Relaxed surfaces of CaAg4Ga2 (P42/mnm)

Miller indices refer to the conventional cell with roughly a = 8.1 Å, c = 4.3 Å. A slab's termination, or an adsorbate's site, needn't be the most stable one. Unless it was free, the lattice is the bulk crystal's, which may come from another functional.

A (211) slab with S added as an adsorbate (32 Ag, 8 Ca, 16 Ga and 1 S atoms), relaxed in RPBE with the first 28 atoms held:
57
Lattice="9.2948 0 0 -3.9531 11.2196 0 0 0 25.2919" pbc="T T F"
Ga 4.704 1.996 6.303
Ag 2.077 10.921 6.442
Ga 0.037 1.625 6.674
Ag 3.623 8.253 6.797
Ag 2.314 3.004 6.96
Ag 1.848 6.057 7.212
Ag -0.363 4.192 7.337
Ca 5.262 5.183 7.308
Ga 1.042 8.633 7.28
Ca -1.281 10.818 7.312
Ag -1.043 7.038 7.472
Ag 6.94 2.088 7.881
Ga 6.015 8.347 7.85
Ag 4.638 10.719 8.046
Ag 4.177 2.219 9.094
Ga 2.784 4.551 9.193
Ag 1.731 10.799 9.317
Ga 7.402 4.162 9.542
Ag 0.321 5.702 9.836
Ag -0.096 8.652 9.907
Ag 6.749 6.815 10.016
Ca 3.308 7.732 9.958
Ca 0.703 2.134 10.092
Ag -2.934 9.751 10.233
Ga 3.252 0.059 10.408
Ag 4.991 4.621 10.736
Ga 3.959 10.837 10.746
Ag 6.522 2.006 10.934
Ag 2.201 4.824 11.87
Ga 0.792 7.196 12.03
Ag 3.68 2.222 12.068
Ga 5.447 6.756 12.428
Ag -1.61 8.269 12.567
Ca -1.304 4.673 12.703
Ca 1.4 10.302 12.812
Ag -2.027 11.217 12.76
Ag 4.841 9.376 12.864
Ag 8.365 1.116 12.968
Ga 1.264 2.654 13.22
Ag 3.006 7.25 13.508
Ga 5.879 2.207 13.552
Ag 4.567 4.607 13.747
Ag 0.161 7.342 14.735
Ag 1.819 4.749 14.873
Ga -1.304 9.665 14.92
Ag -3.521 10.954 15.334
Ga 3.627 9.418 15.385
Ca 3.393 1.597 15.477
Ag -0.097 2.576 15.519
Ag 6.879 0.772 15.57
Ag 6.532 3.728 15.702
Ca 5.996 7.162 15.668
Ag 1.083 9.835 15.986
Ga -0.543 5.188 16.094
Ag 2.51 7.173 16.412
Ga 3.968 4.454 16.654
S 4.481 6.358 17.799

A (211) slab with S added as an adsorbate (32 Ag, 8 Ca, 16 Ga and 1 S atoms), relaxed in RPBE with the first 28 atoms held:
57
Lattice="9.2948 0 0 -3.9531 11.2196 0 0 0 25.2919" pbc="T T F"
Ga 4.704 1.996 6.303
Ag 2.077 10.921 6.442
Ga 0.037 1.625 6.674
Ag 3.623 8.253 6.797
Ag 2.314 3.004 6.96
Ag 1.848 6.057 7.212
Ag -0.363 4.192 7.337
Ca 5.262 5.183 7.308
Ga 1.042 8.633 7.28
Ca -1.281 10.818 7.312
Ag -1.043 7.038 7.472
Ag 6.94 2.088 7.881
Ga 6.015 8.347 7.85
Ag 4.638 10.719 8.046
Ag 4.177 2.219 9.094
Ga 2.784 4.551 9.193
Ag 1.731 10.799 9.317
Ga 7.402 4.162 9.542
Ag 0.321 5.702 9.836
Ag -0.096 8.652 9.907
Ag 6.749 6.815 10.016
Ca 3.308 7.732 9.958
Ca 0.703 2.134 10.092
Ag -2.934 9.751 10.233
Ga 3.252 0.059 10.408
Ag 4.991 4.621 10.736
Ga 3.959 10.837 10.746
Ag 6.522 2.006 10.934
Ag 2.229 4.833 11.858
Ga 0.805 7.211 12.024
Ag 3.74 2.201 12.101
Ga 5.419 6.757 12.419
Ag -1.636 8.33 12.502
Ag 1.865 0.045 12.715
Ca -1.296 4.694 12.713
Ag 4.802 9.346 12.922
Ca 1.458 10.315 12.875
Ag 8.344 1.116 12.959
Ga 1.261 2.661 13.182
Ga 5.955 2.239 13.648
Ag 2.983 7.221 13.605
Ag 4.584 4.599 13.731
Ag 0.073 7.44 14.604
Ag 1.813 4.679 14.826
Ga -1.276 9.865 14.859
Ag -3.619 10.941 15.308
Ag -0.219 2.633 15.423
Ca 3.417 1.766 15.485
Ca 6.246 7.283 15.472
Ag 6.858 0.709 15.626
Ga 3.596 9.17 15.648
Ag 6.521 3.956 15.771
Ag 1.055 9.819 16.028
Ga -0.434 5.283 16.176
Ga 3.994 5.009 16.499
Ag 1.776 6.848 16.711
S 4.251 7.332 17.321

A (211) slab (32 Ag, 8 Ca and 16 Ga atoms), relaxed in RPBE with the first 28 atoms held:
56
Lattice="9.2948 0 0 -3.9531 11.2196 0 0 0 25.2919" pbc="T T F"
Ga 4.704 1.996 6.303
Ag 2.077 10.921 6.442
Ga 0.037 1.625 6.674
Ag 3.623 8.253 6.797
Ag 2.314 3.004 6.96
Ag 1.848 6.057 7.212
Ag -0.363 4.192 7.337
Ca 5.262 5.183 7.308
Ga 1.042 8.633 7.28
Ca -1.281 10.818 7.312
Ag -1.043 7.038 7.472
Ag 6.94 2.088 7.881
Ga 6.015 8.347 7.85
Ag 4.638 10.719 8.046
Ag 4.177 2.219 9.094
Ga 2.784 4.551 9.193
Ag 1.731 10.799 9.317
Ga 7.402 4.162 9.542
Ag 0.321 5.702 9.836
Ag -0.096 8.652 9.907
Ag 6.749 6.815 10.016
Ca 3.308 7.732 9.958
Ca 0.703 2.134 10.092
Ag -2.934 9.751 10.233
Ga 3.252 0.059 10.408
Ag 4.991 4.621 10.736
Ga 3.959 10.837 10.746
Ag 6.522 2.006 10.934
Ag 2.185 4.821 11.866
Ga 0.786 7.207 12.049
Ag 3.713 2.209 12.059
Ga 5.46 6.769 12.386
Ag -1.609 8.301 12.558
Ca -1.298 4.682 12.699
Ag 1.952 0.007 12.785
Ca 1.437 10.319 12.847
Ag 4.839 9.385 12.883
Ag 8.372 1.112 12.972
Ga 1.297 2.661 13.251
Ag 3.014 7.243 13.485
Ga 5.906 2.266 13.611
Ag 4.539 4.611 13.704
Ag 0.119 7.31 14.755
Ag 1.741 4.742 14.903
Ga -1.267 9.676 14.959
Ag -3.507 10.975 15.324
Ca 3.439 1.599 15.507
Ag -0.223 2.607 15.469
Ca 6.019 7.196 15.497
Ga 3.694 9.389 15.507
Ag 6.852 0.744 15.579
Ag 6.374 3.786 15.852
Ag 1.125 9.766 16.011
Ga -0.653 5.171 16.119
Ag 2.712 7.087 16.362
Ga 3.967 4.76 16.498
